Relaxed structures from a DFT study of these cases:
- the reaction Hf(Me2amd)2* + Cl* + H(Me2amd)(g) → Hf(Me2amd)3* + HCl(g) (Me2amd = N,N'-dimethylacetamidinate) at a top Hf atom (originally bonded to 4 O and 3 Cl) on chlorinated monoclinic HfO2(-111), with 9.2 Cl per nm²
- the reaction Hf(Me2amd)3* + Cl* → Hf vacancy + HfCl(Me2amd)3(g) (Me2amd = N,N'-dimethylacetamidinate) at a top Hf atom (originally bonded to 4 O and 3 Cl) on chlorinated monoclinic HfO2(-111), with 9.2 Cl per nm²
- the reaction Hf* + 4 Cl* → Hf vacancy + HfCl4(g) at a top Hf atom (originally bonded to 4 O and 3 Cl) on chlorinated monoclinic HfO2(-111), with 9.2 Cl per nm²
- the reaction Hf* + 4 Cl* + 3 H(Me2amd)(g) → Hf vacancy + HfCl(Me2amd)3(g) + 3 HCl(g) (Me2amd = N,N'-dimethylacetamidinate) at a top Hf atom (originally bonded to 4 O and 3 Cl) on chlorinated monoclinic HfO2(-111), with 9.2 Cl per nm²
- a top Hf atom (originally bonded to 4 O and 3 Cl) carrying 2 Me2amd (the surface has 2 Cl fewer; Me2amd = N,N'-dimethylacetamidinate) on chlorinated monoclinic HfO2(-111), with 9.2 Cl per nm²
- a top Hf atom (originally bonded to 4 O and 3 Cl) carrying 3 Me2amd (the surface has 3 Cl fewer; Me2amd = N,N'-dimethylacetamidinate) on chlorinated monoclinic HfO2(-111), with 9.2 Cl per nm²

They can include metastable forms and reference structures, such as a clean host or a free molecule. Learned potentials proposed many of the starting structures, and made any amorphous part.

A slab (C12Cl21H27Hf36N6O60), relaxed in r2SCAN+rVV10 with the first 42 atoms held:
162
Lattice="11.8704 0 0 -4.9449 11.0328 0 0 0 30" pbc="T T F"
Cl 4.511 2.11 6
Cl -1.092 5.788 6.001
Cl 5.171 9.465 6
Cl -0.351 2.509 6.469
Cl 5.913 6.187 6.468
Cl 0.31 9.863 6.469
Cl 7.944 3.608 6.684
Cl 2.34 7.286 6.684
Cl -3.265 10.963 6.684
Cl 7.888 0.628 6.99
Cl 2.283 4.305 6.99
Cl -3.322 7.982 6.99
O 10.39 0.469 8.192
Hf 9.594 2.335 8.177
O 4.785 4.146 8.191
Hf 3.989 6.012 8.177
O -0.821 7.824 8.192
Hf -1.616 9.69 8.177
Hf 3.752 2.41 8.281
Hf -1.853 6.087 8.281
Hf 4.413 9.765 8.281
O 4.139 0.48 8.472
O -1.466 4.158 8.473
O 4.799 7.835 8.473
Hf 6.124 0.074 8.667
Hf 0.519 3.752 8.666
Hf 6.784 7.429 8.666
O 1.78 2.051 8.759
O 8.045 5.729 8.76
O 2.44 9.406 8.759
Hf 0.452 0.42 8.874
Hf 6.717 4.098 8.874
Hf 1.112 7.775 8.874
O 5.896 2.092 9.122
O 0.29 5.77 9.121
O 6.556 9.447 9.121
O -0.585 2.196 9.509
O 5.681 5.873 9.509
O 0.076 9.551 9.509
O 8.383 2.891 9.671
O 2.777 6.569 9.671
O -2.828 10.246 9.671
O 3.771 2.922 10.367
O -1.883 6.595 10.423
O 4.451 10.277 10.374
O 6.622 0.204 10.732
O 0.996 3.851 10.732
O 7.292 7.545 10.76
O 0.235 0.274 10.996
O 6.497 3.986 10.968
O 0.876 7.648 10.995
Hf 5.461 2.009 11.232
Hf -0.202 5.717 11.281
Hf 6.128 9.362 11.26
O 4.849 7.76 11.395
O 4.205 0.407 11.47
O -1.419 4.087 11.504
Hf -0.281 2.296 11.63
Hf 5.973 5.979 11.572
Hf 8.511 3.5 11.712
Hf 2.915 7.193 11.71
Hf 0.391 9.655 11.654
Hf -2.675 10.815 11.697
O 9.66 1.7 11.847
O -1.547 9.041 11.842
Hf 8.392 0.09 11.922
Hf 2.782 3.762 11.918
O 4.064 5.359 11.859
Hf -2.783 7.42 12.061
O 2.449 9.207 12.248
O 1.776 1.819 12.292
O 7.931 5.522 12.416
O 1.58 5.569 12.449
O 7.22 1.984 12.476
O -3.949 9.266 12.578
O 4.507 2.826 12.827
O -1.102 6.545 12.93
O 5.163 10.161 12.855
O -0.167 2.747 13.644
O 3.037 7.245 13.743
O 0.498 10.106 13.65
O 8.858 3.585 13.833
O -2.285 10.99 13.814
O 7.995 0.055 13.984
O 2.524 3.733 14.035
Cl 5.791 6.781 13.982
O -3.208 7.348 14.246
Hf 1.524 1.693 14.41
Hf 1.884 5.711 14.504
Hf 2.25 9.036 14.451
O 0.275 0.099 14.556
Hf 7.653 1.988 14.619
O 6.452 3.861 14.622
Hf 7.817 5.371 14.592
Hf -3.407 9.388 14.694
Hf 4.541 3.176 14.769
Hf 5.136 10.618 14.791
O 0.087 5.051 15.009
O 0.919 7.483 14.969
O -1.449 8.946 15.02
O 5.727 1.475 15.075
O 9.72 1.508 15.086
Hf -1.338 3.5 15.144
Hf -1.069 6.926 15.1
Hf -0.624 10.906 15.17
O 3.309 1.732 15.453
O -2.3 5.28 15.511
O 3.86 9.28 15.512
Cl 3.683 5.182 16.223
Cl 6.577 8.983 16.264
Cl 0.428 2.514 16.669
Cl 1.116 9.993 16.705
Cl 8.343 2.93 16.897
Cl 6.976 5.915 16.982
Cl -2.546 10.552 16.958
Cl -0.934 7.052 17.531
H 3.629 8.809 17.706
H 5.749 1.696 17.81
H 2.778 7.367 18.214
H 3.087 1.782 18.485
C 3.453 8.149 18.558
C 5.778 2.168 18.798
N 5.18 3.486 18.804
H 9.239 5.059 18.805
H 4.958 10.191 18.754
H 1.548 5.301 18.971
N 4.679 7.548 19.034
H 6.71 10.178 19.02
H 6.828 2.252 19.075
C 3.904 3.639 19.157
H -3.119 7.977 19.174
C 2.946 2.498 19.296
H 1.915 2.841 19.28
Hf 5.681 5.631 19.255
H 2.928 8.714 19.34
N 3.593 4.91 19.386
C 5.748 8.291 19.365
C 5.757 9.789 19.374
H 5.292 1.486 19.503
H 9.297 3.566 19.743
N 6.768 7.53 19.705
C 9.023 4.627 19.781
C 2.269 5.311 19.799
C 8.076 8.027 20.036
N 7.62 4.815 20.073
H 3.119 1.963 20.235
H 2.31 6.331 20.178
H -3.815 9.059 20.396
H 5.601 10.147 20.397
H -2.201 5.127 20.511
H 1.873 4.676 20.6
H 8.51 7.406 20.824
C 7.1 4.662 21.269
N 5.829 5.101 21.328
H 8.802 3.737 22.195
H 4.048 5.388 22.342
C 4.961 4.8 22.436
H 4.668 3.74 22.461
C 7.804 4.079 22.455
H 7.233 3.237 22.85
H 7.879 4.819 23.255
H 5.417 5.043 23.401

A slab (C12Cl21H27Hf36N6O60), relaxed in r2SCAN+rVV10 with the first 42 atoms held:
162
Lattice="11.8704 0 0 -4.9449 11.0328 0 0 0 30" pbc="T T F"
Cl 4.511 2.11 6
Cl -1.092 5.788 6.001
Cl 5.171 9.465 6
Cl -0.351 2.509 6.469
Cl 5.913 6.187 6.468
Cl 0.31 9.863 6.469
Cl 7.944 3.608 6.684
Cl 2.34 7.286 6.684
Cl -3.265 10.963 6.684
Cl 7.888 0.628 6.99
Cl 2.283 4.305 6.99
Cl -3.322 7.982 6.99
O 10.39 0.469 8.192
Hf 9.594 2.335 8.177
O 4.785 4.146 8.191
Hf 3.989 6.012 8.177
O -0.821 7.824 8.192
Hf -1.616 9.69 8.177
Hf 3.752 2.41 8.281
Hf -1.853 6.087 8.281
Hf 4.413 9.765 8.281
O 4.139 0.48 8.472
O -1.466 4.158 8.473
O 4.799 7.835 8.473
Hf 6.124 0.074 8.667
Hf 0.519 3.752 8.666
Hf 6.784 7.429 8.666
O 1.78 2.051 8.759
O 8.045 5.729 8.76
O 2.44 9.406 8.759
Hf 0.452 0.42 8.874
Hf 6.717 4.098 8.874
Hf 1.112 7.775 8.874
O 5.896 2.092 9.122
O 0.29 5.77 9.121
O 6.556 9.447 9.121
O -0.585 2.196 9.509
O 5.681 5.873 9.509
O 0.076 9.551 9.509
O 8.383 2.891 9.671
O 2.777 6.569 9.671
O -2.828 10.246 9.671
O 3.768 2.922 10.355
O -1.883 6.593 10.425
O 4.451 10.285 10.387
O 6.622 0.194 10.729
O 0.991 3.854 10.727
O 7.291 7.544 10.767
O 0.236 0.27 10.995
O 6.5 3.991 10.966
O 0.88 7.651 10.997
Hf 5.468 2.005 11.228
Hf -0.202 5.711 11.281
Hf 6.115 9.372 11.278
O 4.852 7.764 11.404
O 4.209 0.406 11.484
O -1.421 4.084 11.517
Hf -0.273 2.288 11.608
Hf 5.977 5.98 11.574
Hf 8.503 3.487 11.724
Hf 2.916 7.199 11.708
Hf 0.397 9.652 11.654
Hf -2.671 10.809 11.691
O 4.063 5.371 11.85
O -1.548 9.035 11.833
Hf 8.389 0.103 11.939
O 9.669 1.7 11.859
Hf 2.785 3.77 11.902
Hf -2.784 7.416 12.061
O 1.782 1.815 12.279
O 2.464 9.216 12.261
O 7.934 5.51 12.431
O 1.583 5.576 12.444
O 7.218 1.975 12.455
O -3.95 9.259 12.589
O 4.509 2.868 12.795
O -1.108 6.536 12.931
O 5.172 10.185 12.886
O -0.154 2.741 13.617
O 0.504 10.062 13.649
O 3.044 7.247 13.746
O -2.295 10.983 13.809
O 8.84 3.557 13.865
O 8.029 0.089 14.016
O 2.515 3.726 14.016
Cl 5.79 6.765 13.994
O -3.205 7.322 14.265
Hf 1.538 1.688 14.402
Hf 1.905 5.715 14.502
Hf 2.255 9.035 14.459
O 0.264 0.114 14.577
Hf 7.821 5.367 14.605
Hf 7.619 1.992 14.705
Hf 4.53 3.163 14.739
O 6.451 3.864 14.666
Hf -3.417 9.382 14.693
Hf 5.114 10.667 14.836
O 5.664 1.436 14.893
O 0.089 5.066 14.966
O 0.924 7.478 14.977
O -1.456 8.926 14.995
Hf -1.282 3.495 15.086
Hf -1.073 6.908 15.091
Hf -0.634 10.896 15.148
O 9.7 1.581 15.267
O 3.299 1.733 15.452
O 3.867 9.29 15.522
O -2.31 5.211 15.565
Cl 3.69 5.151 16.215
Cl 6.579 8.975 16.256
Cl 0.465 2.563 16.654
Cl 1.109 10.026 16.691
Cl -2.529 10.541 16.939
Cl 7.651 2.402 17.116
Cl 6.971 5.843 17.054
Cl -0.917 7.049 17.509
H 3.693 10.014 18.004
H 5.372 10.305 18.446
H 1.631 7.568 18.5
C 4.456 9.81 18.76
N 4.704 8.389 18.887
H 2.245 5.282 18.984
H -4.335 10.554 19.004
H 6.038 3.188 19.145
H 9.208 4.803 19.082
N 4.106 6.276 19.086
C 3.692 7.538 19.074
H 3.662 4.255 19.201
C 2.271 7.931 19.31
Hf 6.218 6.858 19.383
H 2.147 9.007 19.381
C 3.219 5.211 19.479
H -1.62 9.166 19.633
N 7.533 8.575 19.734
H 4.138 10.272 19.703
N 8.362 6.543 19.828
C -4.349 10.002 19.948
C 9.278 5.449 19.963
C -3.244 7.829 19.965
H -1.551 5.763 20.055
C 6.19 3.399 20.201
H 1.91 7.462 20.229
N 6.124 4.823 20.407
H -1.151 7.658 20.422
C -1.926 8.416 20.364
H 7.17 2.982 20.467
H -3.493 10.343 20.535
H 6.616 10.292 20.487
H 3.048 5.195 20.565
H 5.422 2.859 20.767
H 9.019 4.84 20.839
H -2.015 8.905 21.337
N 5.883 6.725 21.501
C 6.022 5.387 21.585
H 5.774 8.603 22.357
C 6.029 7.584 22.646
H 6.161 3.6 22.772
C 6.075 4.675 22.901
H 7.059 7.6 23.031
H 5.182 4.895 23.491
H 6.934 5.028 23.477
H 5.368 7.297 23.472

A molecule (C12ClH27HfN6), relaxed in r2SCAN+rVV10:
47
C12ClH27HfN6
Hf -0.007 -0.303 -0.198
Cl -1.572 -2.042 -0.916
N -1.744 1.132 -0.444
C -3.161 1.147 -0.186
C -1.206 1.668 -1.521
C -1.928 2.515 -2.522
N 0.081 1.321 -1.665
C 0.899 1.843 -2.727
H -3.569 2.163 -0.14
H -3.73 0.581 -0.933
H -3.339 0.675 0.781
H -2.072 1.949 -3.446
H -2.903 2.828 -2.157
H -1.338 3.397 -2.774
H 1.076 2.921 -2.619
H 0.47 1.679 -3.724
H 1.869 1.347 -2.695
N 0.633 1.142 1.34
C 1.138 2.488 1.402
C -0.187 0.661 2.276
C -0.443 1.37 3.571
N -0.765 -0.467 1.902
C -1.652 -1.232 2.739
H 0.347 3.237 1.259
H 1.635 2.706 2.355
H 1.871 2.629 0.608
H 0.499 1.622 4.061
H -1.044 0.769 4.249
H -0.966 2.31 3.381
H -2.067 -2.044 2.143
H -1.137 -1.678 3.6
H -2.492 -0.64 3.124
N 1.513 -1.222 -1.525
C 1.483 -1.604 -2.92
C 1.799 -2.139 -0.593
C 2.257 -3.523 -0.922
N 1.516 -1.712 0.626
C 1.664 -2.537 1.796
H 2.483 -1.835 -3.305
H 0.834 -2.468 -3.107
H 1.092 -0.772 -3.505
H 2.713 -4.012 -0.065
H 1.388 -4.112 -1.23
H 2.96 -3.517 -1.755
H 2.682 -2.926 1.899
H 0.97 -3.387 1.806
H 1.452 -1.928 2.674

A molecule (C12ClH27HfN6), relaxed in r2SCAN+rVV10:
47
C12ClH27HfN6
Hf -0.179 0.475 0.274
Cl -0.948 2.501 1.441
N 0.111 0.106 -1.922
C 1.196 -0.107 -2.841
C -0.983 0.777 -2.236
C -1.302 1.312 -3.598
N -1.765 0.98 -1.174
C -2.96 1.783 -1.256
H 1.988 -0.637 -2.312
H 0.902 -0.721 -3.7
H 1.621 0.829 -3.226
H -1.132 2.391 -3.621
H -2.354 1.149 -3.836
H -0.683 0.852 -4.364
H -3.732 1.305 -1.873
H -3.361 1.916 -0.254
H -2.772 2.783 -1.665
N 1.75 1.539 0.175
C 2.275 2.877 0.292
C 2.461 0.472 0.546
C 3.863 0.566 1.064
N 1.761 -0.644 0.451
C 2.229 -1.912 0.941
H 1.483 3.585 0.06
H 2.628 3.107 1.305
H 3.106 3.053 -0.403
H 3.856 0.974 2.078
H 4.346 -0.408 1.09
H 4.453 1.247 0.45
H 2.472 -1.895 2.011
H 1.436 -2.645 0.794
H 3.114 -2.269 0.401
N -1.058 -1.592 0.237
C -1.716 -2.463 -0.7
C -1.366 -1.545 1.52
C -2.345 -2.449 2.204
N -0.739 -0.546 2.146
C -1.001 -0.237 3.53
H -1.538 -3.523 -0.483
H -2.802 -2.305 -0.741
H -1.315 -2.258 -1.692
H -3.281 -1.913 2.382
H -2.564 -3.329 1.604
H -1.964 -2.76 3.177
H -0.643 -1.029 4.201
H -2.066 -0.077 3.736
H -0.482 0.684 3.787
